Relaxed structures: GeH on BiBrTe

In the stack, the two sheets are strained by up to about 3% to share a cell.

The stack (Bi12Br12Ge26H26Te12), relaxed in r2SCAN+rVV10:
88
Lattice="14.6247 0 0 7.3123 12.6653 0 0 0 24.2394" pbc="T T F"
Br 2.438 0 6.976
Br 9.749 0.001 6.974
Br 6.094 2.112 6.974
Br 13.406 2.111 6.975
Br 2.439 4.222 6.975
Br 9.75 4.22 6.974
Br 6.095 6.333 6.974
Br 13.406 6.331 6.975
Br 9.749 8.443 6.976
Br 17.062 8.445 6.975
Br 6.093 10.555 6.976
Br 13.405 10.554 6.975
Bi 0 0 8.83
Bi 7.311 0.002 8.826
Bi 3.657 2.111 8.829
Bi 10.968 2.11 8.829
Bi 7.313 4.222 8.829
Bi 14.624 4.219 8.825
Bi 3.659 6.332 8.823
Bi 10.967 6.331 8.826
Bi 7.314 8.444 8.829
Bi 14.624 8.444 8.822
Bi 10.967 10.555 8.829
Bi 18.282 10.556 8.826
Te 4.873 -0.001 10.612
Te 12.186 0.002 10.612
Te 1.224 2.11 10.61
Te 8.529 2.111 10.614
Te 4.879 4.225 10.609
Te 12.19 4.217 10.608
Te 8.532 6.331 10.613
Te 15.848 6.333 10.593
Te 12.183 8.436 10.602
Te 19.499 8.45 10.605
Te 8.53 10.554 10.614
Te 15.836 10.558 10.6
H 6.5 0.495 13.43
H 10.436 1.47 13.429
H 14.368 2.444 13.432
H 3.682 3.415 13.432
H 7.622 4.391 13.428
H 11.557 5.371 13.433
H 15.494 6.34 13.443
H 4.81 7.309 13.435
H 8.748 8.29 13.429
H 12.687 9.268 13.437
H 16.627 10.235 13.439
H 20.561 11.21 13.429
H 9.873 12.187 13.428
Ge 6.497 0.492 14.971
Ge 10.433 1.47 14.971
Ge 14.372 2.445 14.973
Ge 3.688 3.415 14.973
Ge 7.624 4.392 14.97
Ge 11.558 5.367 14.975
Ge 15.497 6.337 14.983
Ge 4.812 7.313 14.976
Ge 8.747 8.292 14.971
Ge 12.683 9.262 14.978
Ge 16.621 10.235 14.979
Ge 20.558 11.216 14.971
Ge 9.872 12.187 14.97
Ge 0.31 0.172 15.689
Ge 4.248 1.143 15.69
Ge 8.183 2.119 15.69
Ge 12.121 3.093 15.691
Ge 16.062 4.064 15.692
Ge 5.375 5.042 15.69
Ge 9.31 6.017 15.691
Ge 13.247 6.987 15.693
Ge 17.185 7.962 15.692
Ge 6.498 8.942 15.689
Ge 10.434 9.914 15.69
Ge 14.37 10.885 15.692
Ge 18.306 11.863 15.69
H 0.31 0.17 17.229
H 4.248 1.144 17.229
H 8.185 2.119 17.23
H 12.121 3.093 17.23
H 16.059 4.065 17.231
H 5.373 5.04 17.229
H 9.309 6.016 17.23
H 13.246 6.99 17.232
H 17.185 7.963 17.231
H 6.498 8.938 17.229
H 10.434 9.913 17.23
H 14.373 10.888 17.23
H 18.311 11.862 17.229
